Relaxed point defects in BaThO3 (Pnma)

Each is one defect in a periodic cell, named by the atoms that it adds and removes. Nearby atoms may have rearranged, and its site needn't be the most stable one. Unless it was free, the lattice is the bulk crystal's, which may come from another functional.

One O vacancy (Ba16O47Th16, charge +2), loosely relaxed in r2SCAN:
79
Lattice="0 0 12.6993 -6.3984 -8.9993 6.3497 6.3984 -8.9993 6.3497" pbc="T T T"
Th -3.188 -4.493 3.202
Ba -0.204 -2.249 3.257
O 1.388 -4.042 4.553
O -1.811 -4.03 4.997
O -0.173 -6.749 5.774
Th -6.393 -8.993 6.364
Th -0.007 -8.995 6.357
Ba -3.028 -6.748 6.39
Ba 3.372 -6.748 6.417
Th -0.005 -4.505 6.355
O 0.197 -2.249 6.915
O 1.797 -8.545 7.73
O 1.797 -4.95 7.731
O -4.607 -8.444 7.841
O 4.981 -8.562 8.122
O -1.449 -8.461 8.177
O -1.447 -5.035 8.172
O -3.027 -11.259 8.881
O 3.367 -11.25 8.974
Ba 0.275 -6.75 9.422
Th -3.195 -9.152 9.469
Th 3.19 -8.997 9.516
Th 3.19 -4.502 9.516
Ba -0.121 -11.298 9.591
Ba -0.122 -2.2 9.589
O 3.103 -6.749 10.095
O 1.411 -13.044 10.943
O 1.379 -9.444 10.899
O -4.97 -9.342 10.87
O 1.378 -4.055 10.9
O -1.789 -13.046 11.303
O -1.851 -9.425 11.284
O 4.611 -9.416 11.302
O -1.847 -4.079 11.282
O -0.16 -15.75 12.141
O -0.262 -6.75 12.07
Ba 3.01 -11.171 12.563
Th 0.004 -13.507 12.715
Ba -3.359 -11.27 12.674
Th -6.383 -8.992 12.708
Th -0.01 -8.991 12.692
Th -0.012 -4.51 12.693
Ba 3.415 -6.751 12.778
Ba -2.996 -6.747 12.941
O 0.156 -11.248 13.285
O 0.155 -2.253 13.284
O -4.58 -8.559 14.103
O 1.809 -8.541 14.059
O 1.808 -4.957 14.059
O 1.789 -14.057 14.193
O -1.418 -13.94 14.472
O 5.017 -8.552 14.498
O -1.418 -8.515 14.474
O -1.415 -4.986 14.475
O 3.37 -11.24 15.23
O -3.032 -11.25 15.325
Ba 0.021 -15.752 15.797
Th 3.205 -13.348 15.818
Ba 0.187 -6.751 15.813
Th -3.189 -9.007 15.902
Th 3.196 -8.967 15.873
Th 3.196 -4.532 15.872
Ba -0.206 -11.247 15.958
O -3.356 -6.75 16.411
O 3.026 -6.749 16.46
O 1.428 -13.151 17.219
O -4.988 -9.455 17.291
O 1.387 -9.454 17.253
O -1.789 -13.083 17.654
O -1.814 -9.47 17.698
O 4.608 -9.457 17.654
O -0.105 -15.748 18.476
Ba -3.389 -11.326 18.915
Ba 3.039 -11.236 19.02
Th 0.016 -13.506 19.057
O 0.197 -11.25 19.617
O 1.817 -13.938 20.453
O -1.381 -13.948 20.847
Ba 0.176 -15.752 22.174

One O vacancy (Ba16O47Th16), relaxed in r2SCAN:
79
Lattice="0 0 12.6993 -6.3984 -8.9993 6.3497 6.3984 -8.9993 6.3497" pbc="T T T"
Th -3.199 -4.508 3.185
Ba -0.212 -2.249 3.24
O 1.363 -4.057 4.521
O -1.827 -4.036 4.987
O -0.185 -6.75 5.79
Th -0.003 -4.494 6.344
Ba 3.395 -6.749 6.412
Ba -3.014 -6.75 6.457
O 0.191 -2.242 6.907
O -4.558 -8.586 7.724
O 1.837 -8.569 7.692
O 1.839 -4.926 7.69
O -1.377 -8.599 8.169
O 5.021 -8.578 8.162
O -1.375 -4.898 8.172
O -2.996 -11.271 8.924
O 3.353 -11.251 8.966
Th -3.198 -9.062 9.516
Th 3.188 -8.994 9.525
Ba 0.155 -6.749 9.46
Th 3.188 -4.506 9.525
Ba -0.18 -11.26 9.573
Ba -0.181 -2.241 9.572
O 3.028 -6.749 10.104
O 1.365 -13.061 10.885
O -5.018 -9.427 10.87
O 1.365 -9.45 10.884
O 1.364 -4.05 10.883
O -1.834 -13.072 11.344
O -1.83 -9.475 11.325
O 4.568 -9.436 11.339
O -1.831 -4.028 11.325
O -0.158 -6.751 12.149
O -0.155 -15.75 12.154
Ba 3.001 -11.239 12.625
Th 0.001 -13.493 12.704
Ba -3.389 -11.263 12.654
Th -0.003 -9.004 12.696
Th -0.003 -4.497 12.696
Th 0.001 -0.008 12.704
Ba -2.986 -6.75 12.831
Ba 3.391 -6.75 12.753
O 0.166 -11.247 13.278
O 0.168 -2.253 13.279
O 1.839 -8.565 14.045
O 1.839 -4.933 14.045
O 1.841 -13.91 14.074
O -4.568 -8.556 14.061
O -1.378 -13.924 14.511
O -1.357 -8.576 14.527
O 5.043 -8.551 14.522
O -1.358 -4.925 14.527
O -3.044 -11.248 15.315
O 3.4 -11.229 15.275
Ba 0.145 -15.751 15.806
Ba 0.193 -6.75 15.814
Th 3.199 -13.437 15.866
Ba -0.211 -11.249 15.938
Th -3.199 -8.992 15.884
Th 3.201 -8.992 15.871
Th 3.201 -4.508 15.87
O -3.363 -6.75 16.468
O 3.016 -6.75 16.452
O 1.383 -13.064 17.223
O -5.034 -9.437 17.232
O 1.361 -9.439 17.219
O -1.829 -13.065 17.687
O -1.828 -9.464 17.687
O 4.563 -9.431 17.694
O -0.202 -15.749 18.468
Th 0.003 -17.991 19.046
Th 0.003 -13.508 19.045
Ba -3.397 -11.261 18.974
Ba 3.008 -11.238 19.004
Th -0.003 -9.006 19.044
O 0.189 -11.257 19.608
O 1.83 -13.94 20.411
O -1.355 -13.951 20.871
Ba 0.198 -15.75 22.177

One O vacancy (Ba16O47Th16, charge -2), loosely relaxed in r2SCAN:
79
Lattice="0 0 12.6993 -6.3984 -8.9993 6.3497 6.3984 -8.9993 6.3497" pbc="T T T"
Ba -0.217 -2.31 3.231
O 1.354 -4.151 4.502
O -1.847 -4.046 4.992
O -0.199 -6.749 5.821
Ba 3.39 -6.748 6.388
Th -0.015 -4.475 6.355
Ba -2.996 -6.748 6.507
O 0.168 -2.221 6.886
O 1.862 -8.606 7.649
O -4.549 -8.59 7.735
O 1.862 -4.89 7.65
O 4.991 -8.628 8.114
O -1.35 -8.714 8.186
O -1.353 -4.786 8.184
O 3.313 -11.273 8.935
O -2.987 -11.237 8.99
Ba -0.215 -11.252 9.517
Th 3.174 -9.023 9.508
Ba 0.096 -6.748 9.459
Th 3.174 -4.474 9.508
Ba -0.216 -2.246 9.518
Th -3.246 -8.95 9.609
O 3.149 -6.748 10.028
O 1.366 -13.056 10.874
O -5.021 -9.71 10.886
O 1.366 -9.444 10.884
O 1.367 -4.052 10.884
O -1.823 -13.078 11.35
O 4.614 -9.487 11.261
O -1.867 -9.441 11.404
O -1.865 -4.058 11.403
O -0.163 -15.749 12.141
O 0.062 -6.749 12.167
Ba -3.424 -11.285 12.619
Th -6.339 -8.919 12.62
Th 0.027 -13.49 12.696
Ba 3.067 -11.252 12.688
Th 0.008 -9.017 12.704
Ba 3.253 -6.749 12.71
Th 0.009 -4.48 12.704
Ba -2.836 -6.749 12.752
O 0.211 -11.249 13.265
O 0.211 -2.248 13.265
O 1.865 -8.633 14.038
O 1.867 -4.862 14.038
O 1.848 -13.905 14.086
O -4.586 -8.52 14.084
O -1.408 -13.874 14.463
O 5.084 -8.646 14.518
O -1.294 -8.602 14.586
O -1.295 -4.896 14.584
O 3.409 -11.261 15.34
O -3.081 -11.224 15.284
Ba -0.107 -15.75 15.855
Ba -0.216 -11.189 15.93
Th -3.208 -8.97 15.873
Th 3.234 -9.017 15.858
Ba 0.233 -6.749 15.861
Th -3.208 -4.528 15.873
Th 3.152 -13.548 15.959
O 3.083 -6.749 16.396
O -3.377 -6.749 16.525
O 1.38 -12.788 17.24
O -5.033 -9.442 17.223
O 1.354 -9.346 17.2
O -1.785 -13.012 17.612
O -1.847 -9.454 17.692
O 4.577 -9.423 17.698
O -0.619 -15.749 18.506
Th 0.059 -13.579 18.969
Ba -3.332 -11.248 19.037
Ba 2.976 -11.212 18.969
Th -6.371 -9.008 19.045
Th -0.015 -9.024 19.054
O 0.169 -11.278 19.587
O 1.81 -13.979 20.437
O -1.314 -13.852 20.867
Ba 0.175 -15.748 22.136
Th -3.165 -13.48 22.208

One O vacancy (Ba16O47Th16, charge -4), loosely relaxed in r2SCAN:
79
Lattice="0 0 12.6993 -6.3984 -8.9993 6.3497 6.3984 -8.9993 6.3497" pbc="T T T"
Ba -0.211 -2.265 3.292
O 1.52 -4.194 4.654
O -1.741 -4.001 4.927
O -0.184 -6.718 5.813
Ba 3.207 -6.787 6.254
Th 0.016 -8.974 6.36
Th 6.355 -9.005 6.382
Th -0.016 -4.492 6.423
Ba -2.977 -6.761 6.498
O 0.393 -2.249 6.87
O -4.509 -8.651 7.647
O 1.834 -8.549 7.742
O 1.525 -5.013 8.016
O -1.458 -5.047 8.083
O -1.298 -8.637 8.218
O 5.105 -8.696 8.293
O -3.034 -11.272 8.895
O 3.241 -11.247 9.133
Ba -0.074 -11.312 9.532
Th -3.159 -9.045 9.53
Ba 0.083 -6.69 9.512
Ba 0.062 -2.368 9.546
Th 3.143 -13.526 9.585
Th 3.197 -8.971 9.562
O -3.226 -6.794 9.942
O 3.053 -6.751 10.142
O -5.033 -9.433 10.875
O 1.341 -9.425 10.913
O -1.551 -13.008 11.021
O 1.406 -13.042 11.025
O 1.472 -4.118 10.998
O -1.637 -4.054 11.154
O -1.825 -9.514 11.346
O 4.581 -9.454 11.38
O -0.233 -6.759 12.183
O -0.289 -15.747 12.284
Ba 2.925 -11.271 12.562
Ba -3.161 -6.578 12.626
Ba -3.271 -11.398 12.669
Th -6.37 -9.019 12.749
Th -0.051 -8.991 12.727
Th 0.012 -4.519 12.7
Ba 3.441 -6.758 12.82
Th -0.079 -13.491 12.859
O 0.013 -11.222 13.293
O 0.142 -2.263 13.309
O -2.198 -13.643 13.712
O 1.971 -13.875 13.93
O 1.884 -8.687 14.015
O -4.569 -8.448 14.091
O 1.757 -5.014 14.135
O -1.502 -4.853 14.436
O 5.067 -8.484 14.509
O -1.276 -8.624 14.665
O 3.966 -11.266 14.974
O -3.303 -11.241 15.398
Th 3.147 -13.313 15.829
Th 3.238 -9.221 15.842
Ba 0.438 -15.893 15.858
Th -3.057 -13.54 15.862
Th -3.221 -8.956 15.885
Ba 0.297 -6.77 15.864
Ba -0.246 -11 16.043
O 3.18 -6.788 16.304
O -3.412 -6.749 16.535
O -5.087 -9.379 17.237
O 1.282 -8.954 17.176
O 4.524 -9.423 17.743
O -1.915 -9.345 17.785
O -1.998 -13.038 17.888
O -0.125 -15.785 18.479
Th 0.003 -13.493 18.887
Ba -3.447 -11.207 18.963
Ba 3.125 -11.394 19.058
O 0.239 -11.243 19.464
O 1.634 -13.882 20.593
O -1.397 -14.004 20.724
Ba 0.077 -15.673 22.216
Th -3.124 -13.523 22.175

One O vacancy (Ba16O47Th16, charge -3, atomic moments summing to 0.4 μB), loosely relaxed in r2SCAN:
79
Lattice="0 0 12.6993 -6.3984 -8.9993 6.3497 6.3984 -8.9993 6.3497" pbc="T T T"
Ba -0.2 -2.249 3.278
O 1.538 -4.156 4.667
O -1.725 -4.013 4.919
O -0.13 -6.733 5.807
Ba 3.216 -6.742 6.285
Th 0.021 -8.99 6.358
Th 6.361 -8.999 6.378
Th -0.001 -4.494 6.411
Ba -2.958 -6.775 6.493
O 0.329 -2.248 6.909
O -4.503 -8.659 7.65
O 1.85 -8.561 7.722
O 1.556 -5.003 7.988
O -1.449 -5.011 8.103
O -1.302 -8.625 8.204
O 5.117 -8.696 8.295
O -3.038 -11.269 8.884
O 3.28 -11.252 9.112
Ba -0.076 -11.311 9.542
Th -3.151 -9.055 9.528
Ba 0.108 -6.69 9.497
Th 3.151 -13.526 9.58
Th 3.203 -8.975 9.557
Ba -0.021 -2.361 9.564
O -3.221 -6.785 9.943
O 3.049 -6.753 10.126
O -5.025 -9.421 10.879
O 1.359 -9.437 10.91
O -1.558 -13.015 11.033
O 1.416 -13.024 11.014
O 1.449 -4.095 10.971
O -1.675 -4.048 11.172
O -1.803 -9.544 11.331
O 4.585 -9.451 11.375
O -0.228 -6.762 12.163
O -0.286 -15.743 12.275
Ba 2.962 -11.28 12.563
Ba -3.166 -6.582 12.647
Ba -3.258 -11.405 12.69
Th -6.369 -9.017 12.745
Th -0.038 -8.994 12.715
Th 0.002 -4.521 12.692
Th -0.05 -13.49 12.837
Ba 3.433 -6.74 12.8
O 0.082 -11.222 13.311
O 0.102 -2.262 13.294
O -2.147 -13.612 13.751
O 1.984 -13.907 13.912
O 1.869 -8.639 14.024
O -4.569 -8.455 14.086
O 1.745 -5.008 14.139
O -1.521 -4.887 14.41
O 5.053 -8.503 14.524
O -1.289 -8.645 14.643
O 3.741 -11.262 15.065
O -3.209 -11.228 15.421
Th 3.137 -13.386 15.836
Th 3.23 -9.128 15.845
Ba 0.267 -6.784 15.848
Ba 0.412 -15.916 15.866
Th -3.074 -13.534 15.873
Th -3.233 -8.947 15.888
Ba -0.273 -11.012 16.005
O 3.155 -6.788 16.328
O -3.397 -6.747 16.54
O 1.268 -9.056 17.14
O -5.09 -9.398 17.231
O 4.525 -9.408 17.731
O -1.902 -9.354 17.768
O -1.997 -13.042 17.89
O -0.127 -15.789 18.488
Th 0 -13.496 18.912
Ba -3.458 -11.206 18.951
Ba 3.162 -11.318 19.104
O 0.253 -11.25 19.472
O 1.634 -13.909 20.599
O -1.405 -14.015 20.732
Ba 0.083 -15.667 22.213
Th -3.132 -13.51 22.173

One O vacancy (Ba16O47Th16, charge -1, atomic moments summing to 0.4 μB), loosely relaxed in r2SCAN:
79
Lattice="0 0 12.6993 -6.3984 -8.9993 6.3497 6.3984 -8.9993 6.3497" pbc="T T T"
Ba -0.207 -2.255 3.242
O 1.385 -4.055 4.545
O -1.806 -4.049 4.986
O -0.156 -6.751 5.79
Ba -2.971 -6.779 6.439
Ba 3.395 -6.739 6.414
Th 0.001 -4.498 6.364
O 0.194 -2.246 6.916
O -4.538 -8.617 7.678
O 1.826 -8.537 7.715
O 1.814 -4.943 7.74
O 5.003 -8.572 8.144
O -1.336 -8.586 8.184
O -1.372 -4.93 8.17
O -3.015 -11.26 8.942
O 3.352 -11.256 9.012
Th -3.186 -9.015 9.519
Th 3.19 -8.994 9.528
Ba 0.174 -6.731 9.459
Th 3.177 -13.516 9.557
Ba -0.174 -11.266 9.58
Ba -0.19 -2.271 9.586
O -3.339 -6.753 10.014
O 3.016 -6.751 10.119
O 1.377 -13.007 10.928
O -5.028 -9.433 10.875
O 1.353 -9.439 10.884
O 1.408 -4.039 10.907
O -1.706 -4.006 11.232
O -1.802 -13.062 11.324
O -1.832 -9.48 11.334
O 4.573 -9.442 11.337
O -0.168 -15.751 12.133
O -0.192 -6.745 12.106
Ba -3.376 -11.269 12.64
Ba 2.99 -11.256 12.627
Th 0.018 -13.503 12.731
Th -6.393 -8.999 12.7
Th -0.024 -8.983 12.702
Ba -3.084 -6.668 12.721
Th 0.002 -4.503 12.684
Ba 3.412 -6.728 12.77
O 0.14 -11.235 13.284
O 0.136 -2.25 13.277
O 1.917 -13.953 13.963
O 1.834 -8.545 14.035
O -4.572 -8.539 14.061
O 1.807 -4.956 14.082
O -1.453 -14.016 14.437
O 5.017 -8.557 14.495
O -1.35 -8.535 14.543
O -1.428 -4.919 14.472
O 3.354 -11.257 15.283
O -3.041 -11.248 15.299
Ba 0.205 -15.775 15.807
Ba 0.194 -6.739 15.82
Th -3.179 -13.504 15.89
Th 3.161 -13.484 15.88
Ba -0.242 -11.176 15.937
Th -3.195 -8.986 15.871
Th 3.19 -9.005 15.859
O 3.041 -6.751 16.435
O -3.361 -6.761 16.496
O -5.034 -9.445 17.222
O 1.327 -9.352 17.183
O 4.59 -9.432 17.647
O -1.85 -13.041 17.725
O -1.863 -9.413 17.735
O -0.168 -15.747 18.482
Th 0.037 -13.499 19.024
Ba -3.4 -11.242 18.986
Ba 3.134 -11.246 19.036
Th 0.017 -9.011 19.049
Th 6.397 -8.997 19.041
O 0.212 -11.268 19.595
O 1.698 -14.012 20.585
O -1.385 -13.96 20.829
Ba 0.17 -15.747 22.158
Th -3.184 -13.504 22.218

One O vacancy (Ba16O47Th16, charge +1, atomic moments summing to 0.3 μB), relaxed in r2SCAN:
79
Lattice="0 0 12.6993 -6.3984 -8.9993 6.3497 6.3984 -8.9993 6.3497" pbc="T T T"
Th -3.194 -4.5 3.188
Ba -0.199 -2.249 3.251
O 1.383 -4.05 4.547
O -1.809 -4.028 4.979
O -0.176 -6.75 5.774
Th -6.396 -9 6.359
Th -0.006 -8.999 6.351
Ba -3.021 -6.75 6.413
Ba 3.382 -6.749 6.413
Th -0.006 -4.5 6.351
O 0.188 -2.248 6.92
O 1.805 -8.545 7.725
O 1.805 -4.951 7.725
O -4.596 -8.499 7.793
O 4.994 -8.554 8.135
O -1.423 -8.517 8.158
O -1.424 -4.984 8.157
O -3.025 -11.248 8.914
O 3.362 -11.25 8.962
Ba 0.221 -6.749 9.44
Th -3.194 -9.092 9.497
Th 3.192 -8.997 9.522
Th 3.192 -4.502 9.523
Ba -0.155 -11.276 9.59
Ba -0.156 -2.224 9.589
O 3.056 -6.749 10.104
O 1.399 -13.046 10.923
O 1.382 -9.456 10.9
O -4.986 -9.407 10.881
O 1.381 -4.043 10.901
O -1.805 -13.052 11.318
O -1.827 -9.458 11.297
O 4.595 -9.432 11.317
O -1.827 -4.046 11.297
O -0.156 -15.749 12.137
O -0.203 -6.75 12.104
Ba 3.01 -11.212 12.599
Th 0.003 -13.499 12.709
Ba -3.375 -11.263 12.655
Th -6.389 -8.996 12.703
Th -0.005 -8.998 12.694
Th -0.005 -4.503 12.694
Ba 3.402 -6.749 12.766
Ba -2.995 -6.75 12.873
O 0.161 -11.248 13.286
O 0.16 -2.251 13.285
O 1.801 -14.001 14.144
O -4.58 -8.548 14.085
O 1.818 -8.55 14.061
O 1.818 -4.947 14.061
O -1.406 -13.946 14.483
O 5.022 -8.553 14.505
O -1.397 -8.534 14.487
O -1.398 -4.967 14.486
O 3.372 -11.251 15.264
O -3.036 -11.249 15.312
Ba 0.089 -15.75 15.797
Th 3.203 -13.407 15.847
Ba 0.186 -6.75 15.809
Th -3.194 -8.999 15.887
Th 3.198 -8.987 15.873
Th 3.199 -4.512 15.873
Ba -0.2 -11.25 15.951
O -3.359 -6.75 16.445
O 3.027 -6.749 16.45
O 1.413 -13.087 17.233
O 1.381 -9.447 17.245
O -5.001 -9.452 17.271
O -1.804 -13.068 17.668
O -1.81 -9.473 17.679
O 4.593 -9.45 17.667
O -0.147 -15.749 18.47
Ba -3.389 -11.287 18.949
Ba 3.024 -11.237 19.004
Th 0.009 -13.503 19.053
O 0.188 -11.251 19.621
O 1.819 -13.949 20.434
O -1.376 -13.948 20.853
Ba 0.188 -15.75 22.167
